Relaxed structures from a DFT study of these cases:
- Cl on S's site with added H near the interface of amorphous HfO2 on monolayer MoS2
- Cl on S's site near the interface of amorphous HfO2 on monolayer MoS2

They can include metastable forms and reference structures, such as a clean host or a free molecule. Learned potentials proposed many of the starting structures, and made any amorphous part.

A periodic cell (ClH9Hf46Mo16O96S31), relaxed in r2SCAN+rVV10:
199
Lattice="12.6898 0 0 0 10.9897 0 0 0 19.6023" pbc="T T T"
S 6.131 4.238 1.415
S 1.36 1.427 1.548
S 4.481 1.439 1.538
S 7.634 1.435 1.518
S 2.883 4.221 1.466
S 9.295 4.175 1.494
S 12.453 4.175 1.5
S 10.863 6.937 1.456
S 1.333 6.956 1.468
S 4.484 6.993 1.503
S 7.684 6.965 1.451
S 2.927 9.745 1.526
S 9.273 9.739 1.494
S 12.459 9.718 1.476
S 10.859 1.454 1.552
S 6.084 9.767 1.559
Mo 4.547 3.344 2.897
Mo 7.665 3.31 3.021
Mo 2.914 6.037 3.034
Mo 6.104 6.046 3.008
Mo 9.263 6.032 3.013
Mo 12.448 6.027 3.031
Mo 1.333 8.764 3.04
Mo 7.689 8.767 3.033
Mo 10.869 8.775 3.01
Mo 2.93 0.535 3.143
Mo 9.244 0.54 3.076
Mo 12.444 0.516 3.09
Mo 6.037 0.573 3.141
Mo 1.348 3.281 3.073
Mo 10.867 3.299 3.084
Mo 4.505 8.792 3.075
S 10.825 1.446 4.641
S 1.307 1.454 4.642
S 7.669 1.502 4.64
S 3.004 4.17 4.574
S 6.069 4.194 4.56
S 9.245 4.221 4.598
S 12.46 4.225 4.622
S 1.339 6.927 4.604
S 4.519 6.933 4.588
S 7.683 6.936 4.578
S 10.84 6.942 4.557
S 2.894 9.641 4.632
S 12.444 9.646 4.59
S 6.121 9.664 4.632
S 9.276 9.655 4.561
Cl 4.478 1.159 5.038
H 8.976 10.126 6.655
H 11.3 7.338 6.891
H 5.019 1.236 7.163
H 9.018 3.415 7.152
O 2.5 1.958 7.282
H 6.313 5.438 7.314
O 11.906 10.627 7.301
O 12.076 2.55 7.379
O 12.126 7.441 7.383
O 9.139 10.768 7.359
Hf 10.738 1.163 7.51
O 6.719 6.287 7.542
O 1.617 4.71 7.635
O 3.672 6.556 7.62
O 5.381 3.801 7.796
O 8.939 2.842 7.937
O 1.843 9.66 7.937
O 4.259 9.772 7.882
O 5.198 1.091 8.109
Hf 2.899 0.363 8.347
Hf 3.631 4.666 8.264
Hf 1.056 2.826 8.369
O 11.027 4.938 8.357
Hf 12.586 9.205 8.424
O 7.559 8.926 8.48
Hf 0.113 5.767 8.574
Hf 3.245 8.129 8.639
Hf 6.748 2.676 8.697
Hf 5.976 10.105 8.842
O 1.304 7.435 9.076
O 7.432 0.642 9.221
O 1.02 1.039 9.294
Hf 7.21 6.967 9.271
O 10.432 0.711 9.42
O 9.14 6.423 9.42
O 10.688 8.838 9.422
Hf 9.082 10.047 9.396
O 2.978 3.18 9.593
Hf 9.63 4.396 9.629
O 7.473 4.459 9.57
O 5.307 8.041 9.565
O 0.592 4.214 9.937
O 3.712 5.533 10.139
O 3.151 0.148 10.325
O 12.171 6.521 10.435
O 0.452 9.647 10.357
O 5.942 2.538 10.488
O 11.107 3.179 10.609
O 5.75 10.546 10.747
O 3.06 8.255 10.765
O 8.518 2.623 10.927
O 8.43 8.519 10.853
Hf 10.206 7.341 10.962
O 6.503 6.207 11.125
Hf 1.135 0.483 11.218
Hf 0.879 7.877 11.19
Hf 10.282 1.544 11.305
Hf 4.615 6.935 11.318
O 8.836 10.92 11.297
Hf 7.057 1.036 11.415
Hf 2.91 3.988 11.439
O 10.249 5.328 11.405
Hf 6.824 4.146 11.588
Hf 12.191 4.662 11.662
Hf 4.02 10.159 11.87
O 1.502 5.456 11.957
O 1.773 2.277 12.087
O 11.644 8.238 12.135
O 12.017 0.728 12.179
O 4.864 4.244 12.272
O 5.236 8.585 12.482
O 2.064 10.231 12.501
Hf 8.246 9.279 12.766
O 4.563 0.622 13.013
O 6.86 2.422 13.019
O 8.199 4.656 13.029
O 9.279 7.38 12.995
O 1.511 7.879 13.049
O 3.751 6.539 13.145
O 7.122 10.864 13.175
O 9.79 1.688 13.279
O 12.312 3.563 13.376
O 9.947 9.822 13.508
O 2.769 4.02 13.674
O 12.196 6.135 13.652
Hf 1.783 6.066 14.005
Hf 11.166 0.35 14.141
Hf 11.057 7.931 14.073
Hf 1.325 2.58 14.152
O 6.022 5.94 14.177
Hf 8.535 3.003 14.298
Hf 5.03 7.741 14.342
Hf 8.057 6.275 14.397
O 7.186 8.304 14.394
Hf 1.598 9.441 14.403
Hf 5.896 0.873 14.459
Hf 4.631 4.464 14.453
O 12.247 9.587 14.545
O 1.712 0.529 14.668
O 3.559 9.094 14.832
O 4.777 2.488 15.117
O 10.001 6.155 15.133
Hf 11.568 4.768 15.184
O 12.441 1.745 15.344
O 0.939 4.555 15.332
O 1.355 7.525 15.39
O 7.516 1.772 15.536
O 10.189 3.255 15.457
O 7.807 4.519 15.503
O 3.435 5.827 15.474
O 5.704 10.289 15.669
O 10.174 0.525 15.806
O 9.931 8.697 15.869
O 2.256 2.584 16.108
O 11.989 6.541 16.416
O 5.244 7.788 16.358
O 7.854 6.913 16.465
O 5.289 4.494 16.578
Hf 7.086 8.873 16.607
O 1.638 9.665 16.645
Hf 1.277 0.709 16.721
Hf 3.902 9.507 16.853
Hf 11.221 2.075 17.044
Hf 4.231 2.451 17.091
Hf 10.171 7.103 17.113
O 8.079 10.516 17.138
O 11.829 4.075 17.161
O 3.342 0.519 17.286
Hf 1.223 3.975 17.305
Hf 7.206 5.054 17.331
Hf 0.822 7.722 17.264
O 12.069 0.108 17.395
Hf 10.255 10.175 17.363
Hf 7.739 1.532 17.518
Hf 3.804 5.985 17.452
O 1.625 5.916 17.846
O 3.061 7.907 17.792
O 5.796 1.573 17.908
O 11.596 8.459 17.932
O 0.537 2.198 18.009
O 3.252 3.993 18.031
O 7.855 3.417 18.114
O 5.656 9.391 18.145
O 9.747 1.243 18.19
O 9.164 5.65 18.215
O 8.931 8.5 18.237
O 5.675 6.078 18.484
H 5.848 10.202 18.637
H 9.533 4.894 18.688
H 5.828 6.806 19.099
H 8.793 8.32 19.174

A periodic cell (ClH9Hf46Mo16O96S31), relaxed in r2SCAN+rVV10:
199
Lattice="12.6898 0 0 0 10.9897 0 0 0 19.6023" pbc="T T T"
S 7.925 1.369 1.384
S 11.11 1.374 1.474
S 0.01 4.103 1.502
S 6.242 4.086 1.54
S 9.497 4.092 1.467
S 7.864 6.816 1.475
S 11.092 6.834 1.452
S 1.58 6.869 1.525
S 0.019 9.612 1.47
S 6.314 9.556 1.457
S 9.512 9.609 1.453
S 1.596 1.359 1.551
S 4.696 1.384 1.566
S 3.171 4.097 1.608
S 4.694 6.873 1.578
S 3.158 9.657 1.557
Mo 6.377 0.434 2.894
Mo 9.483 0.461 2.985
Mo 7.899 3.166 3.003
Mo 11.08 3.201 3.041
Mo 9.483 5.931 3.009
Mo 12.666 5.941 3.049
Mo 7.903 8.667 3.004
Mo 11.1 8.68 2.992
Mo 12.649 0.436 3.057
Mo 1.548 3.194 3.116
Mo 6.301 5.932 3.086
Mo 3.131 5.96 3.125
Mo 1.558 8.697 3.078
Mo 4.753 8.708 3.085
Mo 3.143 0.485 3.158
Mo 4.716 3.162 3.179
S 7.859 1.347 4.548
S 9.497 9.591 4.509
S 1.476 1.35 4.643
S 11.014 1.358 4.591
S 6.369 4.098 4.639
S 9.468 4.103 4.571
S 12.629 4.129 4.626
S 1.526 6.871 4.647
S 7.918 6.862 4.59
S 11.047 6.859 4.553
S 3.148 9.595 4.649
S 12.642 9.586 4.59
S 6.355 9.673 4.574
S 3.121 4.145 4.697
S 4.748 6.878 4.655
Cl 4.463 1.491 5.053
H 8.886 10.091 6.646
H 4.211 9.639 6.652
H 11.344 7.459 6.834
H 8.918 3.395 7.126
O 2.356 2.092 7.281
O 9.121 10.729 7.329
O 11.913 10.685 7.303
O 11.969 2.583 7.392
H 6.223 5.459 7.391
O 12.142 7.52 7.377
Hf 10.66 1.171 7.476
O 1.48 4.752 7.642
O 6.572 6.345 7.581
O 3.529 6.618 7.574
O 4.35 9.632 7.616
O 5.249 3.843 7.75
O 8.853 2.823 7.911
O 1.93 9.748 7.992
Hf 3.508 4.706 8.199
Hf 2.968 0.566 8.331
O 5.033 1.034 8.263
Hf 0.918 2.872 8.41
O 10.98 4.968 8.392
Hf 12.629 9.29 8.434
O 7.471 9.016 8.481
Hf 6.524 2.612 8.646
Hf 0.027 5.843 8.576
Hf 3.185 8.125 8.709
Hf 5.915 10.248 8.894
O 1.242 7.495 9.104
O 7.407 0.677 9.207
O 1.043 1.1 9.333
Hf 7.114 7.094 9.264
O 10.385 0.74 9.393
O 9.012 6.42 9.414
O 10.656 8.855 9.399
Hf 9.05 10.065 9.383
O 7.375 4.387 9.54
O 2.956 3.195 9.558
Hf 9.516 4.388 9.615
O 5.173 8.149 9.598
O 0.637 4.267 10.024
O 3.554 5.628 10.053
O 3.163 0.057 10.275
O 12.088 6.544 10.436
O 0.408 9.681 10.38
O 5.872 2.542 10.51
O 11.084 3.209 10.571
O 8.375 8.556 10.828
O 5.785 10.576 10.828
Hf 10.125 7.356 10.934
O 2.976 8.218 10.863
O 8.509 2.666 10.973
O 6.437 6.257 11.062
Hf 1.113 0.486 11.238
Hf 0.804 7.883 11.226
Hf 10.262 1.574 11.289
O 8.814 10.951 11.284
Hf 7.058 1.104 11.439
Hf 2.717 4.057 11.357
O 10.156 5.339 11.387
Hf 4.519 6.854 11.387
Hf 6.727 4.195 11.532
Hf 12.097 4.708 11.67
Hf 4 10.118 11.852
O 1.407 5.59 11.968
O 1.72 2.305 12.073
O 11.553 8.264 12.12
O 11.987 0.753 12.178
O 4.739 4.475 12.157
O 5.224 8.559 12.463
O 2.05 10.259 12.519
Hf 8.18 9.325 12.751
O 4.488 0.568 13.047
O 6.744 2.495 13.009
O 8.091 4.711 13.002
O 9.199 7.418 12.974
O 1.387 7.935 13.093
O 7.117 10.948 13.204
O 9.741 1.727 13.265
O 3.665 6.623 13.25
O 12.25 3.598 13.359
O 9.88 9.857 13.502
O 2.688 4.074 13.619
O 12.103 6.169 13.657
Hf 1.696 6.114 14.031
Hf 11.102 0.389 14.139
Hf 1.264 2.624 14.142
Hf 10.976 7.978 14.06
O 5.94 6.007 14.186
Hf 8.458 3.05 14.261
Hf 4.536 4.537 14.436
Hf 7.987 6.314 14.381
Hf 5.005 7.839 14.364
O 7.148 8.355 14.404
Hf 1.532 9.488 14.419
Hf 5.816 0.903 14.455
O 12.177 9.625 14.544
O 1.644 0.573 14.667
O 3.483 9.117 14.854
O 4.7 2.545 15.083
O 9.927 6.208 15.128
Hf 11.486 4.808 15.193
O 12.376 1.79 15.334
O 0.854 4.583 15.324
O 10.111 3.298 15.441
O 1.285 7.562 15.423
O 7.456 1.823 15.513
O 7.745 4.557 15.482
O 3.303 5.776 15.526
O 5.643 10.277 15.624
O 10.11 0.566 15.801
O 9.865 8.743 15.868
O 2.198 2.635 16.096
O 11.912 6.566 16.442
O 5.176 7.81 16.394
O 7.785 6.948 16.462
O 5.221 4.527 16.564
Hf 7.024 8.914 16.625
Hf 1.219 0.754 16.72
O 1.568 9.707 16.664
Hf 3.823 9.535 16.867
Hf 11.161 2.111 17.034
Hf 4.171 2.507 17.067
Hf 10.091 7.146 17.11
O 8.015 10.565 17.127
O 11.76 4.105 17.163
O 3.284 0.564 17.268
Hf 1.157 4.017 17.3
Hf 7.144 5.088 17.314
Hf 0.743 7.756 17.286
O 12.007 0.148 17.389
Hf 10.19 10.216 17.36
Hf 7.692 1.582 17.49
Hf 3.734 6.011 17.47
O 2.989 7.938 17.816
O 5.739 1.594 17.859
O 1.544 5.95 17.875
O 11.51 8.503 17.942
O 0.483 2.237 18.005
O 3.182 4.024 18.049
O 7.785 3.458 18.115
O 5.572 9.523 18.128
O 9.692 1.287 18.18
O 9.105 5.677 18.204
O 8.826 8.537 18.224
O 5.619 6.057 18.498
H 5.75 10.403 18.495
H 9.48 4.917 18.668
H 5.769 6.722 19.181
H 8.696 8.396 19.169

A periodic cell (ClH9Hf46Mo16O96S31), relaxed in r2SCAN+rVV10:
199
Lattice="12.6898 0 0 0 10.9897 0 0 0 19.6023" pbc="T T T"
S 1.394 1.466 1.445
S 3.016 9.667 1.428
S 12.548 9.703 1.442
S 7.716 1.453 1.53
S 10.943 1.481 1.497
S 9.356 4.188 1.506
S 12.547 4.19 1.498
S 1.448 6.917 1.49
S 10.95 6.929 1.455
S 4.577 6.973 1.546
S 7.75 6.972 1.49
S 9.357 9.738 1.48
S 4.602 1.489 1.552
S 3.053 4.184 1.575
S 6.14 4.191 1.555
S 6.173 9.773 1.557
Mo 2.967 0.513 2.915
Mo 12.527 0.536 3.025
Mo 9.368 0.56 3.044
Mo 9.352 6.044 3.028
Mo 12.538 6.03 3.039
Mo 1.437 8.77 3.008
Mo 10.963 8.779 2.989
Mo 6.147 0.589 3.15
Mo 1.428 3.264 3.071
Mo 7.772 3.302 3.072
Mo 10.951 3.299 3.07
Mo 3.021 6.035 3.098
Mo 6.187 6.064 3.072
Mo 4.578 8.812 3.065
Mo 7.773 8.806 3.05
Mo 4.61 3.265 3.167
S 9.392 9.684 4.548
S 12.547 9.674 4.542
S 1.46 1.406 4.567
S 10.943 1.449 4.623
S 7.814 1.478 4.633
S 9.364 4.231 4.618
S 12.54 4.215 4.614
S 6.224 4.259 4.643
S 1.421 6.969 4.612
S 4.605 6.986 4.634
S 7.792 6.981 4.601
S 10.936 6.961 4.558
S 2.997 9.752 4.583
S 2.994 4.206 4.674
S 6.185 9.694 4.65
Cl 4.867 1.612 5.059
H 8.976 10.121 6.652
H 11.303 7.341 6.884
H 5.009 1.317 7.197
H 9.011 3.42 7.157
O 2.489 1.955 7.276
H 6.296 5.434 7.344
O 11.896 10.619 7.291
O 12.062 2.554 7.39
O 12.123 7.441 7.386
O 9.126 10.768 7.354
Hf 10.734 1.157 7.503
O 6.709 6.288 7.545
O 1.604 4.713 7.638
O 3.659 6.559 7.62
O 5.368 3.812 7.806
O 8.925 2.846 7.94
O 1.834 9.66 7.943
O 4.25 9.775 7.871
O 5.155 1.103 8.137
Hf 2.89 0.366 8.348
Hf 3.616 4.672 8.269
Hf 1.048 2.826 8.367
O 11.013 4.941 8.36
Hf 12.578 9.206 8.424
O 7.542 8.93 8.48
Hf 0.1 5.767 8.579
Hf 3.234 8.133 8.639
Hf 6.735 2.68 8.702
Hf 5.961 10.111 8.841
O 1.295 7.434 9.081
O 7.415 0.646 9.214
O 1.009 1.04 9.294
Hf 7.196 6.974 9.275
O 10.421 0.71 9.414
O 9.123 6.422 9.422
O 10.674 8.837 9.42
Hf 9.069 10.047 9.393
O 2.966 3.18 9.593
Hf 9.616 4.396 9.63
O 7.459 4.459 9.574
O 5.29 8.046 9.567
O 0.581 4.213 9.941
O 3.694 5.537 10.142
O 3.137 0.146 10.327
O 12.157 6.521 10.438
O 0.437 9.647 10.359
O 5.928 2.54 10.494
O 11.093 3.179 10.61
O 5.738 10.548 10.748
O 3.047 8.256 10.77
O 8.505 2.621 10.925
O 8.415 8.518 10.851
Hf 10.191 7.341 10.962
O 6.486 6.21 11.125
Hf 1.121 0.482 11.218
Hf 0.866 7.878 11.192
Hf 10.269 1.542 11.301
Hf 4.597 6.935 11.325
O 8.821 10.92 11.292
Hf 7.044 1.039 11.417
Hf 2.891 3.988 11.44
O 10.235 5.328 11.406
Hf 6.806 4.148 11.589
Hf 12.175 4.662 11.664
Hf 4.006 10.158 11.871
O 1.487 5.457 11.96
O 1.758 2.275 12.089
O 11.628 8.238 12.136
O 12.002 0.726 12.178
O 4.846 4.251 12.273
O 5.225 8.587 12.485
O 2.05 10.23 12.503
Hf 8.229 9.278 12.766
O 4.548 0.619 13.016
O 6.843 2.424 13.019
O 8.182 4.657 13.029
O 9.262 7.379 12.995
O 1.495 7.878 13.051
O 3.737 6.544 13.155
O 7.109 10.866 13.177
O 9.774 1.687 13.275
O 12.296 3.561 13.375
O 9.93 9.82 13.506
O 2.752 4.019 13.674
O 12.179 6.134 13.652
Hf 1.767 6.065 14.008
Hf 11.148 0.349 14.14
Hf 11.039 7.93 14.074
Hf 1.309 2.578 14.152
O 6.004 5.941 14.184
Hf 8.519 3.002 14.293
Hf 5.02 7.747 14.348
Hf 8.04 6.274 14.398
O 7.173 8.302 14.396
Hf 1.581 9.439 14.405
Hf 5.88 0.869 14.462
Hf 4.613 4.464 14.457
O 12.23 9.586 14.546
O 1.698 0.527 14.671
O 3.541 9.089 14.839
O 4.759 2.486 15.119
O 9.982 6.153 15.134
Hf 11.55 4.767 15.183
O 12.423 1.742 15.34
O 0.92 4.552 15.332
O 1.337 7.523 15.392
O 7.503 1.77 15.532
O 10.171 3.253 15.455
O 7.788 4.514 15.504
O 3.411 5.815 15.483
O 5.688 10.277 15.662
O 10.155 0.522 15.805
O 9.911 8.695 15.87
O 2.24 2.583 16.109
O 11.969 6.542 16.413
O 5.23 7.782 16.367
O 7.836 6.909 16.467
O 5.267 4.488 16.583
Hf 7.069 8.87 16.614
O 1.62 9.662 16.649
Hf 1.259 0.706 16.721
Hf 3.882 9.501 16.859
Hf 11.204 2.073 17.041
Hf 4.211 2.45 17.093
Hf 10.15 7.1 17.113
O 8.06 10.516 17.141
O 11.808 4.076 17.16
O 3.322 0.517 17.292
Hf 1.202 3.974 17.304
Hf 7.188 5.05 17.332
Hf 0.802 7.72 17.265
O 12.051 0.104 17.394
Hf 10.236 10.173 17.363
Hf 7.725 1.533 17.512
Hf 3.784 5.977 17.458
O 1.602 5.914 17.849
O 3.044 7.9 17.793
O 5.78 1.558 17.889
O 11.573 8.457 17.933
O 0.513 2.197 18.001
O 3.227 3.988 18.043
O 7.828 3.416 18.125
O 5.636 9.405 18.147
O 9.73 1.245 18.188
O 9.146 5.647 18.218
O 8.905 8.496 18.235
O 5.658 6.05 18.501
H 5.83 10.233 18.61
H 9.518 4.889 18.687
H 5.807 6.763 19.135
H 8.766 8.325 19.174

A periodic cell (ClH9Hf46Mo16O96S31), relaxed in r2SCAN+rVV10:
199
Lattice="12.6898 0 0 0 10.9897 0 0 0 19.6023" pbc="T T T"
S 7.898 1.399 1.371
S 11.054 6.865 1.443
S 9.472 9.643 1.444
S 1.553 1.386 1.542
S 11.073 1.405 1.473
S 6.21 4.118 1.522
S 9.465 4.122 1.462
S 12.661 4.131 1.495
S 7.828 6.849 1.462
S 1.539 6.898 1.511
S 6.269 9.592 1.454
S 12.666 9.646 1.461
S 3.116 9.683 1.54
S 4.656 1.406 1.56
S 3.129 4.13 1.588
S 4.655 6.907 1.562
Mo 6.354 0.475 2.884
Mo 9.447 0.493 2.982
Mo 7.865 3.194 2.991
Mo 11.045 3.231 3.039
Mo 9.446 5.964 2.999
Mo 12.627 5.971 3.039
Mo 7.862 8.7 2.992
Mo 11.06 8.711 2.983
Mo 3.092 0.496 3.146
Mo 12.611 0.466 3.053
Mo 1.513 3.223 3.105
Mo 3.094 5.989 3.109
Mo 6.264 5.965 3.069
Mo 1.521 8.729 3.063
Mo 4.7 8.741 3.08
Mo 4.677 3.199 3.154
S 7.826 1.383 4.546
S 11.01 6.89 4.544
S 9.456 9.62 4.501
S 1.44 1.38 4.638
S 10.978 1.387 4.592
S 6.329 4.132 4.621
S 9.428 4.135 4.564
S 12.597 4.161 4.619
S 1.491 6.902 4.634
S 4.709 6.909 4.642
S 7.877 6.895 4.575
S 3.099 9.616 4.649
S 12.606 9.611 4.58
S 6.313 9.707 4.56
S 3.089 4.175 4.679
Cl 4.439 1.517 5.009
H 8.926 10.112 6.633
H 11.269 7.355 6.88
H 8.967 3.426 7.14
H 4.916 1.346 7.177
O 2.432 1.977 7.31
H 6.255 5.452 7.319
O 11.856 10.627 7.284
O 9.088 10.756 7.334
O 12.015 2.552 7.381
O 12.086 7.456 7.386
Hf 10.682 1.159 7.482
O 6.673 6.3 7.531
O 1.556 4.717 7.638
O 3.612 6.563 7.615
O 5.323 3.817 7.79
O 8.881 2.857 7.927
O 1.791 9.673 7.938
O 4.203 9.793 7.875
O 5.136 1.119 8.097
Hf 3.569 4.672 8.263
Hf 2.837 0.377 8.359
Hf 0.984 2.837 8.386
O 10.98 4.949 8.354
Hf 12.536 9.22 8.426
O 7.5 8.937 8.474
Hf 0.062 5.783 8.578
Hf 3.197 8.14 8.635
Hf 6.696 2.693 8.691
Hf 5.924 10.126 8.824
O 1.257 7.447 9.08
O 7.375 0.658 9.201
O 0.954 1.046 9.303
Hf 7.156 6.978 9.265
O 10.372 0.723 9.396
O 9.087 6.434 9.413
O 10.635 8.85 9.418
Hf 9.027 10.054 9.382
O 2.922 3.193 9.601
Hf 9.578 4.407 9.621
O 7.419 4.476 9.564
O 5.25 8.051 9.555
O 0.541 4.231 9.946
O 3.657 5.548 10.137
O 3.095 0.167 10.331
O 12.118 6.534 10.436
O 0.401 9.658 10.361
O 5.889 2.553 10.483
O 11.055 3.19 10.605
O 5.696 10.559 10.732
O 3.01 8.271 10.765
O 8.376 8.529 10.844
O 8.465 2.634 10.912
Hf 10.151 7.352 10.957
O 6.449 6.221 11.121
Hf 1.081 0.495 11.226
Hf 0.828 7.888 11.191
Hf 10.227 1.552 11.289
Hf 4.561 6.948 11.317
O 8.78 10.931 11.28
Hf 7.002 1.049 11.406
Hf 2.856 4.005 11.442
O 10.194 5.339 11.399
Hf 6.77 4.159 11.583
Hf 12.135 4.676 11.666
Hf 3.971 10.172 11.868
O 1.448 5.472 11.96
O 1.719 2.29 12.092
O 11.589 8.25 12.13
O 11.96 0.738 12.171
O 4.812 4.26 12.272
O 5.192 8.6 12.477
O 2.016 10.242 12.503
Hf 8.19 9.29 12.757
O 4.517 0.639 13.002
O 6.81 2.434 13.011
O 8.146 4.668 13.023
O 9.225 7.392 12.988
O 3.7 6.558 13.147
O 1.456 7.892 13.05
O 7.072 10.879 13.165
O 9.736 1.702 13.264
O 12.26 3.576 13.377
O 9.891 9.836 13.498
O 2.717 4.035 13.675
O 12.141 6.148 13.651
Hf 1.731 6.08 14.007
Hf 11.108 0.364 14.133
Hf 11.001 7.945 14.067
Hf 1.274 2.594 14.154
O 5.968 5.956 14.179
Hf 8.483 3.014 14.292
Hf 4.985 7.761 14.341
Hf 8.004 6.286 14.391
O 7.138 8.316 14.39
Hf 1.542 9.454 14.402
Hf 5.847 0.886 14.453
Hf 4.579 4.477 14.455
O 12.192 9.603 14.537
O 1.665 0.542 14.668
O 3.502 9.099 14.828
O 4.723 2.497 15.118
O 9.947 6.168 15.128
Hf 11.515 4.781 15.184
O 12.39 1.755 15.339
O 0.885 4.568 15.334
O 1.296 7.537 15.391
O 7.465 1.786 15.534
O 10.137 3.266 15.451
O 7.753 4.528 15.496
O 3.378 5.835 15.478
O 5.651 10.289 15.64
O 10.121 0.538 15.799
O 9.878 8.711 15.861
O 2.206 2.598 16.111
O 11.931 6.551 16.419
O 5.193 7.798 16.363
O 7.8 6.923 16.457
O 5.233 4.501 16.575
Hf 7.032 8.887 16.605
O 1.583 9.676 16.645
Hf 1.225 0.72 16.72
Hf 3.842 9.515 16.847
Hf 11.172 2.085 17.038
Hf 4.179 2.464 17.093
Hf 10.111 7.117 17.107
O 8.025 10.534 17.126
O 11.776 4.085 17.161
O 3.291 0.53 17.283
Hf 1.169 3.987 17.307
Hf 7.157 5.065 17.325
Hf 0.762 7.734 17.264
O 12.017 0.117 17.388
Hf 10.199 10.188 17.357
Hf 7.695 1.547 17.519
Hf 3.75 5.995 17.452
O 1.567 5.93 17.849
O 3.008 7.917 17.795
O 5.746 1.573 17.903
O 11.531 8.473 17.931
O 0.485 2.207 18.008
O 3.194 4.007 18.039
O 7.801 3.432 18.115
O 5.588 9.461 18.121
O 9.703 1.254 18.182
O 9.117 5.656 18.206
O 8.852 8.51 18.218
O 5.627 6.062 18.487
H 5.774 10.317 18.535
H 9.49 4.903 18.68
H 5.774 6.75 19.149
H 8.715 8.362 19.161
